Relaxed surfaces of PtAu7 (Fm-3m)

Miller indices refer to the conventional cell with roughly a = 8.3 Å. A slab's termination, or an adsorbate's site, needn't be the most stable one. Unless it was free, the lattice is the bulk crystal's, which may come from another functional.

A (111) slab (14 Au and 2 Pt atoms), relaxed in RPBE with the first 8 atoms held:
16
Lattice="5.894 0 0 -2.947 5.1043 0 0 0 21.4386" pbc="T T F"
Au 1.469 0.848 5.832
Au 4.425 0.848 5.832
Au 0 3.403 5.784
Au 2.947 3.408 5.832
Pt 0 0 8.266
Au 2.947 0 8.266
Au -1.473 2.552 8.266
Au 1.473 2.552 8.266
Au 0 1.681 10.654
Au 2.947 1.701 10.691
Au -1.491 4.264 10.654
Au 1.491 4.264 10.654
Pt 0 3.403 12.922
Au 1.472 0.85 13.139
Au 4.422 0.85 13.139
Au 2.947 3.404 13.139

A (111) slab with H added as an adsorbate (42 Au, 1 H and 6 Pt atoms), relaxed in RPBE with the first 24 atoms held:
49
Lattice="0 10.2087 0 -8.841 5.1043 0 0 0 21.4386" pbc="T T F"
Au -1.469 0.848 5.832
Au -5.894 3.403 5.784
Au -2.947 3.408 5.832
Au 0 3.403 5.784
Au -7.372 5.953 5.832
Au -4.416 5.953 5.832
Au -1.478 5.953 5.832
Au -5.894 8.512 5.832
Au -2.947 8.507 5.784
Au 0 8.512 5.832
Au -7.363 11.057 5.832
Au -4.425 11.057 5.832
Pt 0 0 8.266
Au -4.42 2.552 8.266
Au -1.473 2.552 8.266
Au -5.894 5.104 8.266
Pt -2.947 5.104 8.266
Au 0 5.104 8.266
Au -7.367 7.657 8.266
Au -4.42 7.657 8.266
Au -1.473 7.657 8.266
Pt -5.894 10.209 8.266
Au -2.947 10.209 8.266
Au -7.367 12.761 8.266
Au -7.388 4.27 10.647
Au -4.396 4.263 10.647
Au -2.943 6.779 10.647
Au -4.445 9.368 10.647
Au -1.453 9.375 10.647
Au -5.898 11.884 10.647
Au -2.94 1.706 10.693
Au 0 1.705 10.657
Au -1.471 4.252 10.657
Au -5.901 6.81 10.693
Au 0 6.798 10.693
Au -7.37 9.356 10.657
Pt -5.894 3.403 12.907
Pt -2.947 8.507 12.907
Pt 0 3.403 13.035
Au -2.958 3.406 13.142
Au -7.364 5.944 13.142
Au -4.423 5.956 13.124
Au -1.481 5.963 13.142
Au -5.883 8.51 13.142
Au 0 8.504 13.124
Au -1.477 11.048 13.142
Au -7.36 11.068 13.142
Au -4.418 11.061 13.124
H 0 3.403 14.595

A (111) slab with H added as an adsorbate (42 Au, 1 H and 6 Pt atoms), relaxed in RPBE with the first 24 atoms held:
49
Lattice="0 10.2087 0 -8.841 5.1043 0 0 0 21.4386" pbc="T T F"
Au -1.469 0.848 5.832
Au -5.894 3.403 5.784
Au -2.947 3.408 5.832
Au 0 3.403 5.784
Au -7.372 5.953 5.832
Au -4.416 5.953 5.832
Au -1.478 5.953 5.832
Au -5.894 8.512 5.832
Au -2.947 8.507 5.784
Au 0 8.512 5.832
Au -7.363 11.057 5.832
Au -4.425 11.057 5.832
Pt 0 0 8.266
Au -4.42 2.552 8.266
Au -1.473 2.552 8.266
Au -5.894 5.104 8.266
Pt -2.947 5.104 8.266
Au 0 5.104 8.266
Au -7.367 7.657 8.266
Au -4.42 7.657 8.266
Au -1.473 7.657 8.266
Pt -5.894 10.209 8.266
Au -2.947 10.209 8.266
Au -7.367 12.761 8.266
Au -0.009 1.69 10.644
Au -1.496 4.265 10.649
Au -2.947 6.779 10.645
Au -7.344 9.371 10.645
Au -4.441 9.372 10.649
Au -1.468 9.371 10.644
Au -2.955 1.706 10.698
Au -7.392 4.268 10.653
Au -4.411 4.259 10.661
Au -5.895 6.8 10.682
Au -8.836 11.914 10.682
Au -5.894 11.9 10.661
Pt 0.001 3.408 12.914
Pt -2.951 8.504 12.914
Pt -5.913 3.414 12.973
Au -1.455 0.84 13.126
Au -7.373 5.957 13.115
Au -4.41 5.97 13.125
Au -1.467 5.979 13.133
Au -5.912 8.49 13.133
Au -0.004 8.511 13.115
Au -7.375 11.043 13.125
Au -2.855 3.425 13.178
Au -4.393 10.969 13.178
H -4.649 2.684 13.808

A (111) slab with CO added as an adsorbate (42 Au, 1 C, 1 O and 6 Pt atoms), relaxed in RPBE with the first 24 atoms held:
50
Lattice="0 10.2087 0 -8.841 5.1043 0 0 0 21.4386" pbc="T T F"
Au -1.469 0.848 5.832
Au -5.894 3.403 5.784
Au -2.947 3.408 5.832
Au 0 3.403 5.784
Au -7.372 5.953 5.832
Au -4.416 5.953 5.832
Au -1.478 5.953 5.832
Au -5.894 8.512 5.832
Au -2.947 8.507 5.784
Au 0 8.512 5.832
Au -7.363 11.057 5.832
Au -4.425 11.057 5.832
Pt 0 0 8.266
Au -4.42 2.552 8.266
Au -1.473 2.552 8.266
Au -5.894 5.104 8.266
Pt -2.947 5.104 8.266
Au 0 5.104 8.266
Au -7.367 7.657 8.266
Au -4.42 7.657 8.266
Au -1.473 7.657 8.266
Pt -5.894 10.209 8.266
Au -2.947 10.209 8.266
Au -7.367 12.761 8.266
Au -0.002 1.674 10.636
Au -7.393 4.268 10.636
Au -4.396 4.272 10.636
Au -1.496 4.272 10.636
Au -7.34 9.372 10.636
Au -5.89 11.883 10.636
Au -5.884 6.813 10.681
Au -2.946 6.83 10.697
Au -0.008 6.813 10.681
Au -4.4 9.349 10.697
Au -1.492 9.349 10.697
Au -2.946 11.902 10.681
Pt -5.892 3.406 12.902
Pt -8.839 8.51 12.902
Au -1.446 0.908 13.119
Au -2.945 3.413 13.121
Au -4.452 5.909 13.119
Au -1.438 5.909 13.119
Au -7.372 5.955 13.121
Au -5.952 8.506 13.119
Pt -2.945 8.511 13.143
Au -7.36 11.059 13.121
Au -4.445 11.117 13.119
Au -8.779 13.611 13.119
C -2.944 8.508 15.004
O -2.945 8.508 16.161
